Relaxed structures from a DFT study of Fe in place of Ti at the head-to-tail 90° domain wall on (101) in tetragonal PbTiO3

They can include metastable forms and reference structures, such as a clean host or a free molecule. Learned potentials proposed many of the starting structures, and made any amorphous part.

The defect with the wall at one place (FeO156Pb52Ti51, charge -1, net moment 5 μB), relaxed in r2SCAN+rVV10:
260
Lattice="5.7218 7.7498 0 -5.7218 7.7498 0 3.1135 -0.0001 37.0891" pbc="T T T"
O 1.328 1.938 0.382
O -1.52 5.813 0.437
O 1.327 5.813 0.382
O 4.201 5.813 0.437
O -1.52 9.688 0.437
O 1.328 9.688 0.382
O 4.202 9.688 0.437
O 1.328 13.563 0.382
O -0.07 3.875 1.804
O -0.07 7.75 1.804
O 5.652 7.75 1.804
O -0.07 11.625 1.804
Ti -0.264 1.938 2.063
Ti -0.264 5.813 2.063
Ti -0.264 9.688 2.063
Ti -0.264 13.563 2.063
Pb 2.493 3.875 2.195
Pb -3.229 7.75 2.195
Pb 2.493 7.75 2.195
Pb 2.493 11.625 2.195
O 1.279 1.938 3.238
O 1.279 5.813 3.238
O 1.279 9.688 3.238
O 1.279 13.563 3.238
O -1.584 5.813 3.253
O 4.138 5.813 3.253
O -1.584 9.688 3.253
O 4.138 9.688 3.253
O 2.595 3.875 4.655
O -3.127 7.75 4.655
O 2.594 7.75 4.655
O 2.595 11.625 4.655
Ti -3.373 5.813 4.929
Ti 2.349 5.813 4.929
Ti -3.373 9.688 4.929
Ti 2.349 9.688 4.929
Pb -0.629 3.876 5.047
Pb -0.629 7.75 5.047
Pb 5.093 7.75 5.047
Pb -0.629 11.625 5.047
O 1.037 1.938 6.101
O -1.815 5.813 6.097
O 1.037 5.813 6.101
O 3.907 5.813 6.097
O -1.815 9.688 6.097
O 1.037 9.688 6.101
O 3.907 9.688 6.097
O 1.037 13.563 6.101
O -0.51 3.875 7.519
O -0.51 7.75 7.519
O 5.212 7.75 7.519
O -0.51 11.625 7.519
Ti -0.76 1.938 7.792
Ti -0.76 5.813 7.792
Ti -0.76 9.688 7.792
Ti -0.76 13.563 7.792
Pb 1.985 3.875 7.921
Pb -3.737 7.75 7.921
Pb 1.985 7.75 7.921
Pb 1.985 11.625 7.921
O 0.804 1.938 8.956
O -2.071 5.813 8.965
O 0.804 5.813 8.955
O 3.65 5.813 8.964
O -2.071 9.688 8.965
O 0.804 9.688 8.956
O 3.65 9.688 8.965
O 0.804 13.563 8.956
O 2.102 3.875 10.38
O -3.619 7.75 10.38
O 2.102 7.75 10.38
O 2.103 11.625 10.38
Ti 1.857 1.938 10.659
Ti 1.856 5.813 10.659
Ti 1.857 9.688 10.659
Ti 1.856 13.563 10.658
Pb -1.121 3.874 10.79
Pb -1.121 7.752 10.79
Pb 4.6 7.75 10.789
Pb -1.121 11.625 10.789
O 0.54 1.938 11.826
O -2.305 5.813 11.82
O 0.539 5.813 11.825
O 3.416 5.813 11.82
O -2.306 9.688 11.821
O 0.54 9.688 11.826
O 3.416 9.687 11.821
O 0.54 13.563 11.824
O -1.007 3.874 13.245
O 4.715 7.75 13.243
O -1.007 7.751 13.245
O -1.007 11.626 13.243
Ti -1.244 5.813 13.526
Ti 4.477 5.813 13.529
Ti -1.243 9.69 13.532
Ti 4.478 9.686 13.533
Pb 1.498 3.872 13.652
Pb -4.227 7.753 13.652
Pb 1.498 7.754 13.652
Pb 1.495 11.623 13.652
O 0.312 1.936 14.684
O -2.564 5.813 14.697
O 0.313 5.813 14.676
O 3.153 5.813 14.693
O -2.567 9.688 14.697
O 0.312 9.69 14.684
O 3.155 9.687 14.697
O 0.313 13.563 14.681
O 1.623 3.875 16.094
O -4.088 7.753 16.094
O 1.623 7.752 16.094
O 1.634 11.622 16.094
Ti 1.458 1.943 16.397
Ti 1.445 5.813 16.383
Ti 1.458 9.684 16.397
Ti 1.464 13.563 16.386
Pb 4.217 3.898 16.529
Pb 4.218 7.729 16.529
Pb -1.524 7.76 16.501
Pb 4.198 11.617 16.501
O -2.752 5.813 17.525
O 2.945 5.814 17.504
O -2.755 9.685 17.516
O 2.967 9.691 17.516
O 0.101 1.943 17.583
O 0.093 5.813 17.578
O 0.1 9.683 17.583
O 0.117 13.562 17.566
O -1.35 7.746 18.946
O 4.372 11.631 18.946
O 4.365 3.841 18.951
O 4.365 7.785 18.952
Ti -1.163 5.813 19.212
Fe 4.591 5.813 19.231
Ti -1.167 9.688 19.227
Ti 4.555 9.689 19.227
Pb 1.837 3.904 19.347
Pb 1.838 7.724 19.347
Pb -3.983 7.715 19.362
Pb 1.739 11.663 19.362
O 3.023 1.931 20.406
O 0.157 5.813 20.41
O 2.988 5.814 20.419
O 0.163 9.697 20.417
O 3.023 9.695 20.407
O 5.885 9.68 20.417
O 3.041 13.563 20.402
O 5.988 5.813 20.472
O 1.691 3.874 21.825
O 1.691 7.753 21.826
O 7.43 7.758 21.828
O 1.708 11.618 21.828
Ti 1.953 1.945 22.072
Ti 1.964 5.814 22.063
Pb 4.941 7.723 22.146
Ti 1.953 9.682 22.072
Pb -0.78 11.653 22.147
Ti 1.934 13.563 22.055
Pb -0.796 3.882 22.169
Pb -0.796 7.745 22.169
O 0.375 5.813 23.246
O 0.384 9.693 23.25
O 6.106 9.684 23.25
O 3.253 1.945 23.265
O 3.262 5.813 23.265
O 6.115 5.813 23.268
O 3.254 9.682 23.265
O 3.249 13.563 23.253
O 4.793 3.879 24.678
O 4.793 7.748 24.678
O -0.931 7.753 24.671
O 4.79 11.624 24.671
Ti -0.663 5.813 24.909
Ti 5.058 5.813 24.924
Ti -0.662 9.694 24.909
Ti 5.06 9.683 24.909
Pb 2.321 3.875 25.025
Pb -3.4 7.747 25.019
Pb 2.321 7.751 25.025
Pb 2.322 11.63 25.02
O 3.483 1.939 26.097
O 0.633 5.813 26.107
O 3.482 5.813 26.102
O 6.356 5.813 26.12
O 0.633 9.688 26.108
O 3.483 9.687 26.097
O 6.355 9.689 26.108
O 3.481 13.563 26.095
O 2.179 3.876 27.525
O 2.179 7.75 27.525
O 7.902 7.751 27.525
O 2.18 11.625 27.525
Ti 2.448 1.938 27.766
Ti 2.446 5.813 27.771
Ti 2.448 9.689 27.766
Ti 2.446 13.563 27.767
Pb -0.293 3.875 27.875
Pb -0.293 7.751 27.875
Pb 5.43 7.752 27.878
Pb -0.291 11.624 27.878
O 0.871 5.813 28.947
O 6.595 5.813 28.95
O 0.872 9.688 28.947
O 6.594 9.688 28.947
O 3.747 1.938 28.959
O 3.746 5.813 28.962
O 3.747 9.688 28.959
O 3.747 13.563 28.958
O 5.294 3.875 30.376
O -0.428 7.75 30.375
O 5.294 7.751 30.376
O 5.294 11.626 30.375
Ti -0.164 5.813 30.623
Ti 5.558 5.813 30.624
Ti -0.163 9.688 30.623
Ti 5.558 9.688 30.623
Pb 2.821 3.875 30.734
Pb -2.901 7.75 30.733
Pb 2.821 7.751 30.734
Pb 2.82 11.625 30.733
O 3.985 1.938 31.801
O 1.141 5.813 31.809
O 3.985 5.813 31.801
O 6.864 5.813 31.811
O 1.142 9.687 31.809
O 3.985 9.688 31.8
O 6.864 9.689 31.809
O 3.984 13.563 31.8
O 2.686 3.875 33.227
O 2.686 7.75 33.227
O 8.408 7.75 33.227
O 2.686 11.625 33.227
Ti 2.933 1.938 33.481
Ti 2.933 5.813 33.481
Ti 2.933 9.688 33.48
Ti 2.933 13.563 33.48
Pb 0.2 3.875 33.587
Pb 0.2 7.75 33.587
Pb 5.922 7.75 33.587
Pb 0.2 11.625 33.587
O 1.369 5.813 34.65
O 7.09 5.813 34.65
O 1.369 9.688 34.65
O 7.09 9.688 34.65
O 4.248 1.938 34.667
O 4.248 5.813 34.667
O 4.248 9.688 34.667
O 4.248 13.563 34.666
O 5.774 3.875 36.06
O 0.053 7.75 36.06
O 5.774 7.75 36.06
O 5.775 11.625 36.059
Ti 0.228 5.813 36.334
Ti 5.949 5.813 36.334
Ti 0.228 9.688 36.334
Ti 5.95 9.688 36.334
Pb 3.204 3.875 36.418
Pb -2.518 7.75 36.418
Pb 3.204 7.75 36.418
Pb 3.204 11.625 36.418

The defect with the wall at one place (FeO156Pb52Ti51, charge -1, net moment 5 μB), relaxed in r2SCAN+rVV10:
260
Lattice="5.7218 7.7498 0 -5.7218 7.7498 0 2.8701 -0.0001 37.0891" pbc="T T T"
O 1.336 1.938 0.379
O -1.512 5.813 0.434
O 1.336 5.813 0.379
O 4.21 5.813 0.434
O -1.512 9.688 0.434
O 1.336 9.688 0.379
O 4.21 9.688 0.434
O 1.336 13.563 0.379
O -0.063 3.875 1.802
O -0.063 7.75 1.802
O 5.659 7.75 1.802
O -0.063 11.625 1.802
Ti -0.256 1.938 2.063
Ti -0.256 5.813 2.063
Ti -0.256 9.688 2.063
Ti -0.256 13.563 2.063
Pb 2.502 3.876 2.196
Pb -3.219 7.75 2.197
Pb 2.502 7.75 2.196
Pb 2.502 11.625 2.197
O 1.285 1.938 3.237
O 1.285 5.813 3.237
O 1.285 9.688 3.237
O 1.285 13.563 3.237
O -1.577 5.813 3.251
O 4.145 5.813 3.251
O -1.577 9.688 3.251
O 4.145 9.688 3.251
O 2.599 3.875 4.654
O -3.123 7.75 4.654
O 2.599 7.75 4.654
O 2.599 11.625 4.654
Ti -3.369 5.813 4.931
Ti 2.353 5.813 4.93
Ti -3.369 9.688 4.931
Ti 2.353 9.688 4.93
Pb -0.624 3.876 5.05
Pb -0.624 7.75 5.05
Pb 5.098 7.751 5.05
Pb -0.624 11.625 5.05
O 1.04 1.938 6.102
O -1.811 5.813 6.097
O 1.041 5.813 6.102
O 3.911 5.813 6.097
O -1.811 9.688 6.097
O 1.04 9.688 6.102
O 3.91 9.688 6.097
O 1.04 13.563 6.101
O -0.51 3.876 7.52
O -0.51 7.75 7.52
O 5.212 7.751 7.52
O -0.509 11.625 7.52
Ti -0.76 1.938 7.795
Ti -0.76 5.813 7.796
Ti -0.76 9.688 7.795
Ti -0.759 13.563 7.795
Pb 1.986 3.876 7.926
Pb -3.736 7.751 7.926
Pb 1.985 7.75 7.926
Pb 1.986 11.625 7.926
O 0.802 1.938 8.959
O -2.073 5.813 8.966
O 0.802 5.813 8.959
O 3.65 5.813 8.965
O -2.072 9.688 8.966
O 0.802 9.688 8.959
O 3.649 9.688 8.966
O 0.803 13.563 8.958
O 2.098 3.876 10.384
O -3.623 7.751 10.384
O 2.098 7.75 10.384
O 2.098 11.625 10.384
Ti 1.853 1.939 10.664
Ti 1.852 5.813 10.665
Ti 1.853 9.688 10.664
Ti 1.852 13.563 10.663
Pb -1.124 3.875 10.797
Pb -1.124 7.751 10.797
Pb 4.598 7.751 10.795
Pb -1.124 11.626 10.795
O 0.537 1.939 11.831
O -2.31 5.813 11.824
O 0.536 5.813 11.831
O 3.412 5.813 11.823
O -2.31 9.688 11.824
O 0.537 9.688 11.831
O 3.412 9.688 11.824
O 0.536 13.563 11.828
O -1.017 3.876 13.25
O -1.017 7.751 13.25
O 4.708 7.751 13.247
O -1.014 11.626 13.247
Ti -1.256 5.813 13.535
Ti 4.468 5.813 13.534
Ti -1.254 9.69 13.537
Ti 4.468 9.687 13.537
Pb 1.49 3.876 13.667
Pb -4.234 7.756 13.661
Pb 1.49 7.751 13.667
Pb 1.488 11.62 13.661
O 0.3 1.939 14.694
O -2.582 5.813 14.696
O 0.297 5.813 14.692
O 3.142 5.813 14.692
O -2.579 9.691 14.696
O 0.3 9.688 14.694
O 3.143 9.685 14.696
O 0.304 13.563 14.687
O 1.603 3.876 16.111
O -4.109 7.755 16.107
O 1.603 7.75 16.111
O 1.613 11.622 16.107
Ti 1.408 1.941 16.409
Ti 1.399 5.813 16.405
Ti 1.408 9.686 16.409
Ti 1.424 13.563 16.386
Pb -1.568 3.866 16.52
Pb 4.157 7.738 16.538
Pb -1.568 7.76 16.52
Pb -1.565 11.638 16.538
O -2.772 5.814 17.538
O 2.928 5.814 17.534
O -2.778 9.688 17.538
O 2.943 9.688 17.539
O 0.07 1.945 17.585
O 0.067 5.813 17.593
O 0.07 9.682 17.585
O 0.095 13.563 17.568
O -1.413 7.746 18.946
O 4.308 11.631 18.947
O 4.317 7.786 18.953
O -1.405 11.59 18.952
Ti -1.415 5.813 19.226
Fe 4.309 5.813 19.215
Ti -1.415 9.685 19.241
Ti 4.307 9.691 19.241
Pb 7.07 7.7 19.348
Pb 1.349 11.676 19.348
Pb 1.482 3.899 19.36
Pb 1.482 7.728 19.36
O 2.86 1.948 20.427
O -0.011 5.813 20.401
O 2.79 5.814 20.432
O 5.809 5.813 20.421
O 0.005 9.684 20.403
O 2.859 9.678 20.427
O 5.726 9.692 20.403
O 2.871 13.563 20.418
O 1.457 3.872 21.82
O 1.458 7.755 21.821
O 7.198 7.756 21.815
O 1.476 11.62 21.815
Ti 1.726 5.813 22.047
Ti 1.693 13.563 22.046
Ti 1.706 1.937 22.06
Ti 1.706 9.689 22.06
Pb -1.042 3.886 22.165
Pb -1.042 7.74 22.165
Pb 4.681 7.733 22.157
Pb -1.04 11.643 22.157
O 0.133 5.813 23.241
O 5.871 5.813 23.249
O 0.141 9.696 23.241
O 5.863 9.681 23.241
O 3.005 1.944 23.262
O 3.019 5.813 23.264
O 3.005 9.682 23.263
O 3.004 13.563 23.252
O 4.55 3.878 24.663
O 4.55 7.748 24.663
O -1.172 7.753 24.664
O 4.55 11.623 24.664
Ti -0.903 5.813 24.902
Ti 4.813 5.813 24.914
Ti -0.906 9.69 24.905
Ti 4.816 9.686 24.905
Pb 2.075 3.875 25.017
Pb -3.644 7.746 25.014
Pb 2.075 7.751 25.017
Pb 2.078 11.63 25.014
O 3.244 1.941 26.092
O 0.393 5.813 26.1
O 3.244 5.813 26.096
O 6.115 5.813 26.106
O 0.392 9.688 26.1
O 3.244 9.685 26.092
O 6.114 9.688 26.1
O 3.241 13.563 26.09
O 1.938 3.876 27.519
O 1.939 7.75 27.519
O 7.662 7.751 27.518
O 1.94 11.625 27.518
Ti 2.208 1.938 27.762
Ti 2.206 5.813 27.766
Ti 2.208 9.688 27.762
Ti 2.207 13.563 27.762
Pb -0.533 3.875 27.872
Pb -0.533 7.75 27.873
Pb 5.19 7.751 27.875
Pb -0.532 11.624 27.875
O 0.631 5.813 28.941
O 6.354 5.813 28.942
O 0.632 9.688 28.941
O 6.354 9.688 28.941
O 3.507 1.938 28.954
O 3.506 5.813 28.956
O 3.507 9.688 28.954
O 3.507 13.563 28.953
O 5.056 3.875 30.37
O -0.666 7.75 30.369
O 5.056 7.75 30.37
O 5.056 11.625 30.369
Ti -0.403 5.813 30.62
Ti 5.32 5.813 30.62
Ti -0.402 9.687 30.62
Ti 5.32 9.688 30.62
Pb 2.582 3.875 30.732
Pb -3.14 7.75 30.731
Pb 2.582 7.751 30.732
Pb 2.581 11.625 30.731
O 3.748 1.938 31.796
O 0.904 5.813 31.804
O 3.748 5.813 31.797
O 6.626 5.813 31.804
O 0.905 9.687 31.804
O 3.748 9.688 31.796
O 6.627 9.688 31.804
O 3.747 13.563 31.796
O 2.45 3.875 33.222
O 2.45 7.75 33.222
O 8.171 7.75 33.222
O 2.449 11.625 33.222
Ti 2.697 1.938 33.478
Ti 2.697 5.813 33.478
Ti 2.697 9.688 33.478
Ti 2.696 13.563 33.478
Pb -0.037 3.875 33.586
Pb -0.037 7.75 33.586
Pb 5.685 7.75 33.586
Pb -0.037 11.625 33.586
O 1.133 5.813 34.646
O 6.854 5.813 34.646
O 1.133 9.688 34.646
O 6.855 9.688 34.646
O 4.013 1.938 34.663
O 4.013 5.813 34.663
O 4.013 9.688 34.663
O 4.012 13.563 34.662
O 5.539 3.875 36.056
O -0.183 7.75 36.056
O 5.539 7.75 36.056
O 5.539 11.625 36.056
Ti -0.007 5.813 36.332
Ti 5.715 5.813 36.332
Ti -0.007 9.688 36.332
Ti 5.715 9.688 36.332
Pb 2.969 3.875 36.418
Pb -2.752 7.75 36.418
Pb 2.969 7.75 36.418
Pb 2.969 11.625 36.418

The defect with the wall at one place (FeO156Pb52Ti51, charge -1, net moment 5 μB), relaxed in r2SCAN+rVV10:
260
Lattice="5.7218 7.7498 0 -5.7218 7.7498 0 2.6089 -0.0001 37.0891" pbc="T T T"
O 1.324 1.938 0.38
O -1.524 5.813 0.435
O 1.324 5.813 0.38
O 4.198 5.813 0.435
O -1.524 9.688 0.435
O 1.324 9.688 0.38
O 4.198 9.688 0.435
O 1.324 13.563 0.38
O -0.073 3.876 1.803
O -0.073 7.75 1.803
O 5.649 7.75 1.803
O -0.073 11.625 1.803
Ti -0.268 1.938 2.061
Ti -0.267 5.813 2.061
Ti -0.267 9.688 2.061
Ti -0.268 13.563 2.061
Pb 2.49 3.876 2.192
Pb -3.232 7.751 2.192
Pb 2.49 7.75 2.192
Pb 2.49 11.625 2.192
O 1.276 1.938 3.236
O 1.276 5.813 3.236
O 1.276 9.688 3.236
O 1.276 13.563 3.236
O -1.586 5.813 3.252
O 4.136 5.813 3.252
O -1.586 9.688 3.252
O 4.136 9.688 3.252
O 2.594 3.876 4.653
O -3.128 7.75 4.653
O 2.593 7.75 4.653
O 2.593 11.625 4.653
Ti -3.374 5.813 4.926
Ti 2.348 5.813 4.926
Ti -3.374 9.688 4.926
Ti 2.348 9.688 4.926
Pb -0.631 3.876 5.044
Pb -0.631 7.75 5.044
Pb 5.091 7.751 5.043
Pb -0.63 11.625 5.043
O 1.036 1.938 6.1
O -1.816 5.813 6.095
O 1.036 5.813 6.1
O 3.906 5.813 6.095
O -1.816 9.688 6.095
O 1.036 9.688 6.1
O 3.906 9.688 6.095
O 1.036 13.563 6.099
O -0.51 3.876 7.517
O -0.51 7.75 7.517
O 5.212 7.751 7.517
O -0.509 11.625 7.517
Ti -0.76 1.938 7.789
Ti -0.761 5.813 7.79
Ti -0.76 9.688 7.789
Ti -0.76 13.563 7.788
Pb 1.985 3.876 7.917
Pb -3.737 7.751 7.917
Pb 1.985 7.75 7.917
Pb 1.985 11.625 7.917
O 0.804 1.939 8.953
O -2.071 5.813 8.963
O 0.804 5.813 8.954
O 3.652 5.813 8.962
O -2.071 9.688 8.963
O 0.804 9.688 8.953
O 3.651 9.688 8.963
O 0.805 13.563 8.952
O 2.103 3.876 10.378
O -3.618 7.751 10.378
O 2.103 7.75 10.378
O 2.103 11.625 10.378
Ti 1.857 1.939 10.655
Ti 1.856 5.813 10.655
Ti 1.857 9.687 10.655
Ti 1.857 13.563 10.653
Pb -1.119 3.875 10.788
Pb -1.12 7.751 10.789
Pb 4.602 7.751 10.785
Pb -1.119 11.625 10.784
O 0.542 1.939 11.823
O -2.306 5.813 11.818
O 0.541 5.813 11.824
O 3.417 5.813 11.817
O -2.306 9.688 11.819
O 0.542 9.688 11.823
O 3.416 9.688 11.819
O 0.541 13.563 11.819
O -1.008 3.876 13.243
O -1.008 7.751 13.243
O 4.718 7.751 13.239
O -1.005 11.625 13.239
Ti -1.252 5.813 13.526
Ti 4.473 5.813 13.522
Ti -1.25 9.69 13.527
Ti 4.472 9.686 13.527
Pb -4.226 7.758 13.646
Pb 1.495 11.618 13.646
Pb 1.496 3.878 13.657
Pb 1.496 7.749 13.657
O 0.311 1.939 14.682
O -2.571 5.813 14.691
O 0.307 5.813 14.682
O 3.155 5.813 14.686
O -2.567 9.691 14.691
O 0.311 9.688 14.682
O 3.155 9.685 14.691
O 0.316 13.563 14.671
O 1.606 3.876 16.107
O -4.103 7.755 16.099
O 1.606 7.751 16.107
O 1.62 11.621 16.099
Ti 1.383 1.94 16.392
Ti 1.376 5.813 16.398
Ti 1.383 9.687 16.392
Ti 1.404 13.563 16.363
Pb -1.597 3.863 16.522
Pb 4.119 7.73 16.546
Pb -1.597 7.764 16.522
Pb -1.603 11.647 16.546
O -2.78 5.814 17.543
O 2.917 5.813 17.538
O 0.091 13.563 17.536
O 0.06 1.948 17.56
O 0.058 5.813 17.576
O -2.791 9.684 17.552
O 0.06 9.679 17.56
O 2.931 9.691 17.552
O -1.467 3.88 18.961
O -1.466 7.747 18.961
O 4.267 7.784 18.966
O -1.455 11.592 18.966
Ti -1.657 5.813 19.248
Fe 4.049 5.813 19.259
Pb 6.757 7.708 19.33
Ti -1.654 9.692 19.266
Ti 4.067 9.685 19.266
Pb 1.035 11.668 19.33
Pb 1.108 3.892 19.355
Pb 1.108 7.735 19.355
O -0.162 5.813 20.399
O 5.636 5.813 20.417
O -0.142 9.675 20.398
O 5.58 9.702 20.398
O 2.718 13.563 20.45
O 2.71 1.955 20.463
O 2.627 5.812 20.493
O 2.71 9.671 20.463
O 1.23 3.87 21.842
O 1.229 7.756 21.842
O 6.976 7.756 21.827
O 1.255 11.62 21.827
Ti 1.484 5.813 22.041
Ti 1.442 1.936 22.065
Ti 1.442 9.691 22.065
Ti 1.426 13.563 22.05
Pb -1.311 3.895 22.185
Pb 4.405 3.885 22.175
Pb -1.311 7.731 22.186
Pb 4.405 7.741 22.175
O -0.121 5.813 23.25
O -0.108 9.7 23.249
O 5.614 9.677 23.249
O 2.754 1.947 23.273
O 2.768 5.813 23.288
O 5.621 5.813 23.253
O 2.754 9.679 23.273
O 2.753 13.563 23.261
O 4.294 3.879 24.665
O 4.294 7.747 24.665
O -1.428 7.754 24.668
O 4.293 11.622 24.668
Ti -1.162 5.813 24.904
Ti 4.547 5.813 24.918
Ti -1.17 9.69 24.912
Ti 4.551 9.685 24.912
Pb 1.81 3.876 25.011
Pb -3.908 7.744 25.01
Pb 1.81 7.749 25.011
Pb 1.814 11.631 25.01
O 2.985 1.942 26.099
O 0.135 5.813 26.104
O 2.988 5.813 26.106
O 5.854 5.813 26.107
O 0.131 9.688 26.105
O 2.985 9.684 26.098
O 5.853 9.687 26.105
O 2.982 13.563 26.095
O 1.673 3.876 27.524
O 1.673 7.75 27.524
O 7.397 7.751 27.522
O 1.675 11.625 27.521
Ti 1.942 1.938 27.763
Ti 1.941 5.813 27.767
Ti 1.942 9.687 27.763
Ti 1.942 13.563 27.762
Pb -0.798 3.876 27.874
Pb -0.798 7.75 27.874
Pb 4.925 7.751 27.876
Pb -0.797 11.625 27.876
O 0.363 5.813 28.945
O 6.087 5.813 28.945
O 0.364 9.688 28.944
O 6.086 9.688 28.944
O 3.239 1.938 28.959
O 3.238 5.813 28.962
O 3.239 9.688 28.959
O 3.24 13.563 28.957
O 4.787 3.875 30.373
O -0.935 7.75 30.372
O 4.787 7.75 30.373
O 4.786 11.625 30.372
Ti -0.672 5.813 30.621
Ti 5.05 5.813 30.62
Ti -0.671 9.687 30.62
Ti 5.05 9.688 30.62
Pb 2.313 3.875 30.731
Pb -3.409 7.75 30.73
Pb 2.313 7.75 30.731
Pb 2.312 11.625 30.73
O 3.477 1.938 31.799
O 0.633 5.813 31.807
O 3.478 5.813 31.8
O 6.356 5.813 31.807
O 0.634 9.687 31.807
O 3.477 9.688 31.799
O 6.356 9.688 31.807
O 3.477 13.563 31.798
O 2.177 3.875 33.225
O 2.177 7.75 33.225
O 7.899 7.75 33.224
O 2.177 11.625 33.224
Ti 2.425 1.938 33.478
Ti 2.425 5.813 33.478
Ti 2.425 9.688 33.478
Ti 2.424 13.563 33.477
Pb -0.309 3.875 33.585
Pb -0.308 7.75 33.585
Pb 5.413 7.75 33.584
Pb -0.309 11.625 33.584
O 0.859 5.813 34.648
O 6.581 5.813 34.648
O 0.859 9.688 34.648
O 6.581 9.688 34.648
O 3.739 1.938 34.665
O 3.739 5.813 34.666
O 3.739 9.688 34.665
O 3.739 13.563 34.665
O 5.265 3.875 36.058
O -0.457 7.75 36.058
O 5.265 7.75 36.058
O 5.265 11.625 36.058
Ti -0.28 5.813 36.331
Ti 5.441 5.813 36.331
Ti -0.28 9.688 36.331
Ti 5.442 9.688 36.331
Pb 2.697 3.875 36.415
Pb -3.025 7.75 36.415
Pb 2.697 7.75 36.415
Pb 2.697 11.626 36.415
